Relaxed structures: amorphous Si83Li17 oxide

A learned potential made each cell by melting and quenching, and DFT then relaxed it at 0 K.

A cell of the glass, with its volume free (Li6O63Si30), relaxed in r2SCAN+rVV10:
99
Lattice="11.0167 0 0 0 11.0167 0 0 0 11.0167" pbc="T T T"
Si 8.026 7.595 0.331
O 4.395 8.298 0.355
O 10.316 4.184 0.522
Si 0.577 5.168 0.582
O 6.943 4.148 0.822
O 2.31 9.887 0.807
Si 7.323 2.559 1.042
O 4.334 4.476 0.99
O 1.822 4.294 1.112
O 6.745 7.411 1.339
O 9.302 7.922 1.28
Si 5.505 8.452 1.511
O 6.068 9.966 1.538
O 0.353 6.314 1.736
O 8.602 0.028 1.833
O 6.423 1.548 1.944
O 8.683 2.747 1.891
O 0.228 0.047 1.97
Si 9.605 4.042 1.976
Si 3.127 4.451 2.047
Si 7.02 0.051 2.244
Si 1.749 10.54 2.171
O 8.96 5.528 2.256
Si 9.939 6.87 2.336
O 2.652 0.792 2.648
O 3.048 5.908 2.798
Si 9.878 0.056 2.859
O 4.796 8.006 2.886
O 10.777 3.743 3.05
O 3.27 3.28 3.151
Li 7.154 5.417 3.17
O 1.812 9.428 3.348
Si 4.02 6.863 3.706
Si 2.728 1.906 3.828
O 10.25 7.312 3.817
O 9.851 9.763 3.76
O 7.061 10.717 3.8
O 9.895 1.362 3.863
Li 1.072 6.134 3.863
Si 10.787 2.657 4.256
O 5.123 5.87 4.379
O 1.279 2.151 4.521
O 8.055 4.579 4.481
O 3.105 7.651 4.758
Si 2.058 8.88 4.856
O 3.652 1.377 5.049
Si 10.075 8.758 5.016
Si 6.746 0.208 5.277
O 6.503 1.815 5.255
O 0.671 8.267 5.412
O 1.5 5.408 5.46
O 8.638 8.059 5.514
O 10.33 3.511 5.566
O 5.356 10.443 5.626
Si 8.934 4.391 5.754
O 2.711 10.033 5.783
Si 3.921 0.069 5.982
Si 5.316 5.526 5.987
O 5.594 3.969 6.262
O 10.217 9.883 6.284
O 7.926 10.988 6.295
O 6.58 6.437 6.408
Li 0.314 6.57 6.415
Si 6.679 2.817 6.5
O 9.199 5.803 6.623
Si 8.071 7.046 6.626
O 3.912 5.759 6.725
O 8.156 3.399 6.792
Si 2.356 5.146 6.771
Li 0.561 2.565 7.042
Si 9.353 10.946 7.131
O 2.243 3.668 7.383
O 4.054 0.511 7.546
O 10.05 1.325 7.458
O 1.681 6.323 7.825
O 6.404 2.007 7.878
O 7.92 7.855 8.015
Li 3.626 2.675 8.079
Li 8.857 2.515 8.391
O 6.104 9.849 8.513
O 8.783 10.297 8.544
Si 7.602 9.242 8.81
Si 4.846 10.841 8.854
O 7.311 3.897 9.273
Si 1.971 6.453 9.4
Si 6.201 2.409 9.464
O 3.65 10.01 9.541
O 4.82 3.404 9.627
O 5.249 1.036 9.802
O 3.205 5.501 9.797
O 2.186 7.94 9.982
O 0.687 5.827 10.155
O 5.742 5.787 10.219
Si 4.484 4.794 10.413
Si 7.158 5.009 10.418
O 7.687 8.815 10.376
O 7.37 1.907 10.583
O 8.266 6.178 10.57
Si 3.122 9.047 10.698

A cell of the glass, with its volume free (Li6O63Si30), relaxed in r2SCAN+rVV10:
99
Lattice="11.0184 0 0 0 11.0184 0 0 0 11.0184" pbc="T T T"
Si 7.34 2.808 0.029
O 5.754 3.047 0.074
O 6.87 10.333 0.117
O 6.163 5.834 0.212
O 3.072 2.562 0.328
Si 10.804 0.288 0.612
O 3.656 6.241 0.715
Si 5.371 10.308 0.736
O 4.82 0.808 0.9
O 8.726 6.371 0.902
O 1.015 5.827 0.953
O 0.803 10.255 1.279
O 7.903 2.349 1.484
O 10.451 1.521 1.618
O 9.868 4.106 1.701
Si 2.382 6.375 1.694
Li 3.113 1.407 1.941
O 2.142 7.941 1.944
Si 9.367 2.621 2.108
O 5.308 9.547 2.141
Si 9.364 5.592 2.152
Si 1.488 9.348 2.521
O 2.868 10.261 2.948
O 2.734 5.368 2.987
O 10.627 6.177 3.039
O 8.111 5.593 3.202
O 2.679 2.433 3.39
Si 4.32 9.539 3.461
O 9.212 2.647 3.692
O 0.491 9.112 3.679
Si 2.545 3.923 3.87
O 4.113 8.152 4.145
O 7.554 0.71 4.436
O 0.993 4.143 4.396
Si 0.11 5.497 4.422
Li 3.97 6.419 4.426
O 4.992 10.686 4.447
Li 2.258 0.707 4.494
Si 8.379 6.002 4.734
O 5.541 2.212 4.79
Si 8.634 1.813 4.926
O 8.704 7.563 4.959
Si 6.053 0.678 5.076
O 3.699 4.162 5.097
O 9.719 5.122 5.173
O 0.973 6.499 5.371
Li 1.026 8.96 5.383
O 9.904 1.145 5.599
O 7.148 5.448 5.612
O 1.239 10.86 5.815
Si 4.68 3.064 5.852
O 8.071 2.908 6.005
Si 10.785 0.013 6.334
Si 8.871 8.434 6.334
O 9.993 9.589 6.253
O 3.895 1.863 6.639
O 7.417 9.09 6.567
O 6.32 0.421 6.674
Li 9.954 3.872 6.744
Si 7.298 4.199 6.65
O 5.729 3.796 6.903
Si 1.003 6.314 6.996
O 0.997 7.881 7.423
O 10.789 5.43 7.545
O 2.402 5.654 7.534
O 9.257 7.39 7.49
Si 6.81 10.18 7.58
O 8.421 4.675 7.743
O 10.752 0.615 7.882
Si 3.408 1.746 8.181
O 2.616 3.142 8.309
O 5.524 9.606 8.325
Si 9.265 6.04 8.419
O 2.341 0.587 8.454
O 3.1 8.866 8.513
O 7.949 10.488 8.7
Si 2.72 4.656 8.786
Si 1.593 8.457 8.816
Si 0.856 0.269 8.971
O 4.573 1.603 9.293
Si 4.502 8.865 9.287
O 0.744 9.713 9.321
O 7.923 6.484 9.359
O 4.125 4.957 9.513
O 4.93 7.357 9.587
O 1.461 4.659 9.818
O 10.234 5.996 9.818
O 1.527 7.286 9.917
O 7.769 1.604 10.056
Si 8.022 0.006 10.228
O 0.568 1.064 10.377
Si 0.7 5.979 10.394
Si 4.725 6.083 10.545
O 8.052 4.175 10.604
O 4.352 9.624 10.699
Li 1.407 2.889 10.781
Si 7.718 5.768 10.771
Si 4.486 2.058 10.882
O 9.442 10.714 10.965

A cell of the glass, with its volume free (Li6O63Si30), relaxed in r2SCAN+rVV10:
99
Lattice="11.1318 0 0 0 11.1318 0 0 0 11.1318" pbc="T T T"
Si 2.243 5.27 0
O 2.009 3.655 0.065
Si 8.142 0.886 0.368
O 5.529 9.418 0.437
O 0.698 9.607 0.54
O 0.829 5.888 0.572
O 4.878 0.847 0.713
Si 3.285 0.731 0.93
O 3.483 5.786 0.884
Si 5.11 5.484 1.018
O 5.958 6.917 1.056
O 0.238 2.047 1.152
Si 10.135 3.102 1.233
O 3.099 10.267 1.172
O 7.216 0.071 1.383
Si 5.689 10.707 1.4
O 8.836 2.09 1.776
Si 1.738 9.635 1.77
Si 0.034 5.744 1.986
O 2.797 1.538 2.25
O 10.375 4.336 2.238
O 5.526 4.52 2.158
O 10.125 6.983 2.244
O 2.085 8.204 2.401
O 5.269 10.496 2.95
O 1.163 10.678 2.859
O 1.173 5.846 3.153
Si 2.034 0.781 3.481
Si 8.407 1.95 3.495
O 9.083 9.093 3.614
O 8.122 0.391 3.744
Li 6.361 4.769 3.726
Si 1.584 7.325 3.665
Si 9.901 7.703 3.703
O 7.137 2.825 4.023
O 1.094 1.727 4.342
O 9.743 2.388 4.271
O 0.258 8.032 4.281
O 3.178 0.156 4.419
Si 4.748 10.934 4.427
Si 8.94 10.394 4.577
O 9.188 6.685 4.704
O 2.702 7.236 4.81
O 10.379 11.028 4.928
O 5.56 1.024 5.042
Si 10.833 1.464 5.138
O 6.671 6.026 5.145
O 4.813 9.667 5.428
Si 6.436 2.304 5.512
Si 8.047 6.395 5.817
O 8.101 10.033 5.905
O 5.349 3.428 6.063
Li 5.235 6.098 6.208
Si 2.614 7.278 6.417
O 7.599 2.008 6.522
O 10.829 1.863 6.647
Li 9.229 2.887 6.641
O 8.653 5.185 6.749
O 4.158 7.645 6.879
O 7.978 7.64 6.9
O 2.187 5.856 6.976
O 1.677 8.494 6.957
Si 4.689 9.207 6.96
Si 7.694 9.195 7.217
Si 4.878 3.631 7.643
O 6.13 9.368 7.616
O 3.25 3.622 7.772
O 3.575 9.961 7.915
O 5.189 5.275 7.955
Li 0.341 1.09 8.167
Si 2.161 4.759 8.183
O 0.742 4.08 8.347
Si 2.117 9.345 8.271
Si 8.78 5.03 8.358
Li 7.448 2.101 8.493
O 9.153 3.39 8.484
O 8.445 9.772 8.528
O 5.649 2.725 8.656
O 0.951 10.381 8.867
O 7.477 5.54 9.123
O 10.094 5.475 9.153
Si 10.56 3.786 9.344
Si 5.905 5.768 9.336
O 2.534 5.562 9.561
O 1.931 8.378 9.606
O 0.214 2.227 9.689
O 5.662 7.355 9.682
O 10.275 8.671 9.928
Si 0.624 9.238 10.119
Si 8.858 9.441 10.061
O 7.563 1.897 10.488
Li 5.907 2.823 10.493
O 5.452 4.868 10.617
O 2.351 1.143 10.816
O 7.788 8.482 10.799
O 9.942 3.77 10.936
O 9.12 10.865 10.863
Si 1.205 2.274 10.966
Si 6.235 8.047 11.069

A cell of the glass, with its volume free (Li6O63Si30), relaxed in r2SCAN+rVV10:
99
Lattice="11.2183 0 0 0 11.2183 0 0 0 11.2183" pbc="T T T"
O 6.167 4.753 0.016
O 10.4 3.039 0.229
Si 2.388 4.133 0.234
Si 9.148 6.706 0.311
Si 10.239 1.453 0.405
O 7.307 9.662 0.51
O 8.967 5.108 0.74
O 8.673 1.158 0.795
O 6.123 2.248 0.762
O 3.897 3.774 0.824
Li 0.717 5.841 0.779
Si 5.46 3.723 1.061
O 1.682 10.107 1.103
O 5.931 6.915 1.277
O 1.403 4.214 1.489
O 0.035 1.016 1.576
O 8.774 7.669 1.58
Si 7.934 9.008 1.855
Si 1.047 11.106 2.17
O 8.892 10.157 2.447
O 5.825 3.976 2.631
Li 1.068 2.977 2.653
Si 5.81 7.363 2.789
O 2.208 0.806 2.876
O 6.767 8.667 2.936
O 4.234 7.717 3.058
O 0.144 10.358 3.309
Si 9.815 10.125 3.75
O 6.207 6.23 3.863
O 4.624 10.103 3.989
Si 5.661 4.714 4.059
Si 3.825 8.717 4.221
O 2.26 9.121 4.33
Si 2.591 1.328 4.369
O 2.141 2.894 4.396
O 4.094 4.724 4.48
O 9.583 8.677 4.465
O 9.344 0.09 4.76
O 6.676 0.284 4.804
O 4.166 1.243 4.768
Si 5.136 11.19 5.051
O 6.544 4.06 5.243
O 1.698 0.39 5.345
Si 2.873 4.082 5.32
Si 1.621 10.009 5.548
Si 8.052 0.514 5.627
O 1.789 5.206 5.68
O 4.299 8.189 5.7
O 10.91 6.817 5.848
O 8.109 2.073 5.95
Si 10.299 8.284 5.867
O 0.224 9.424 5.983
Si 7.187 3.286 6.502
O 3.434 3.245 6.571
O 4.955 10.588 6.604
Si 0.683 5.829 6.728
Si 4.061 9.23 6.922
O 2.515 9.72 6.88
O 7.966 10.863 7.005
O 10.933 4.568 7.095
O 9.375 8.622 7.162
O 8.266 4.161 7.334
O 5.946 2.666 7.401
Si 4.419 3.241 7.88
O 1.359 6.621 7.931
Si 9.104 10.059 7.868
O 10.427 10.988 7.882
Si 9.753 3.937 7.977
Li 1.56 8.517 8.133
O 10.054 2.348 8.184
O 4.092 8.482 8.32
Li 5.622 0.807 8.46
O 1.291 1.35 8.464
O 4.402 4.588 8.633
Si 10.933 1.084 8.683
O 3.928 1.861 8.714
Li 3.006 5.723 8.986
O 9.773 4.666 9.426
O 8.554 9.828 9.367
Si 2.518 1.565 9.535
O 5.939 9.61 9.507
Si 4.748 8.542 9.804
Li 0.866 7.016 9.9
O 1.387 9.011 9.854
O 5.25 7.043 10.049
O 6.966 0.602 10.113
O 10.633 0.726 10.244
Si 7.248 10.197 10.228
O 2.731 0.158 10.297
O 8.037 3.041 10.367
O 2.125 2.779 10.498
O 2.173 5.502 10.634
O 7.789 6.845 10.566
Si 9.276 4.014 10.817
Si 2.301 9.869 10.8
O 3.769 9.098 10.948
Si 6.314 6.338 11.039
O 10.624 6.917 11.057
Si 7.421 1.781 11.162

A cell of the glass, with its volume free (Li6O63Si30), relaxed in r2SCAN+rVV10:
99
Lattice="11.2696 0 0 0 11.2696 0 0 0 11.2696" pbc="T T T"
Si 7.251 10.322 0.869
Si 0.459 1.587 1.105
Si 7.522 5.332 1.305
O 3.68 10.259 1.323
Si 9.942 3.841 1.38
O 1.665 4.902 1.381
O 0.466 11.253 1.41
Li 6.841 2.561 1.628
Si 4.473 5.171 1.573
O 1.846 2.151 1.722
O 8.361 3.985 1.677
O 6.776 0.305 1.777
O 10.477 2.365 1.792
O 6.053 5.064 1.873
O 7.832 9.177 1.877
O 3.908 3.716 2.061
O 8.116 6.6 2.121
Si 2.319 3.603 2.21
O 10.565 4.999 2.347
O 3.855 6.294 2.564
Si 0.827 5.323 2.753
O 5.849 7.841 2.775
Si 7.441 7.907 2.794
Si 3.653 10.263 2.946
Si 0.715 10.8 2.98
O 0.199 9.272 3.105
Si 6.294 0.619 3.331
O 1.006 6.771 3.415
O 2.257 10.946 3.39
O 6.339 2.182 3.5
O 3.575 8.748 3.485
O 4.866 11.126 3.539
O 1.57 4.101 3.605
Si 4.495 7.411 3.592
O 11.177 0.603 3.868
Si 0.468 8.083 4.187
O 7.342 11.087 4.282
O 7.829 7.876 4.397
Li 6.626 3.496 4.72
O 10.351 7.665 4.896
O 4.784 6.943 5.084
O 1.468 8.673 5.323
Si 10.954 0.906 5.447
Li 6.576 6.437 5.398
Si 8.98 8.236 5.503
Si 8.173 11.197 5.645
O 9.356 1.035 5.655
O 9.012 9.816 5.736
O 7.309 4.845 5.856
O 0.296 2.28 6.001
O 0.432 10.976 6.22
O 9.805 4.191 6.516
Si 1.119 9.596 6.631
O 7.178 0.255 6.87
Li 4.156 7.151 6.901
O 8.613 7.595 6.948
Si 11.121 3.426 7.048
Si 8.234 4.241 6.997
O 1.181 4.349 7.216
O 7.681 2.755 7.354
O 0.049 8.709 7.457
O 2.427 9.827 7.549
Si 7.386 1.351 8.077
O 8.27 5.03 8.447
O 10.728 2.874 8.546
Si 8.637 8.081 8.518
Si 1.653 5.084 8.582
O 0.862 6.469 8.582
O 4.093 8.079 8.596
O 3.243 5.332 8.69
O 8.323 9.636 8.732
O 6.027 1.389 8.946
Si 0.249 7.925 8.855
Si 2.943 9.113 8.941
O 8.654 0.908 8.975
O 5.735 5.312 9.135
O 7.319 7.348 9.165
O 9.984 7.653 9.343
Si 7.247 5.723 9.462
Li 5.733 8.492 9.49
O 1.49 8.653 9.684
O 10.652 10.475 9.732
Si 9.125 10.773 9.653
O 4.253 3.178 9.777
Si 4.342 4.782 9.767
O 1.268 4.169 9.857
Si 11.254 3.204 10.033
O 3.518 10.197 10.011
Si 5.443 2.15 10.287
O 0.428 1.825 10.783
Li 0.77 10.274 10.786
O 7.634 5.634 11.012
O 4.652 0.977 11.128
O 6.501 2.92 11.143
O 10.233 3.979 11.053
O 8.405 10.735 11.132
O 5.911 9.852 11.235
Si 4.453 10.673 11.24
O 4.2 5.439 11.262
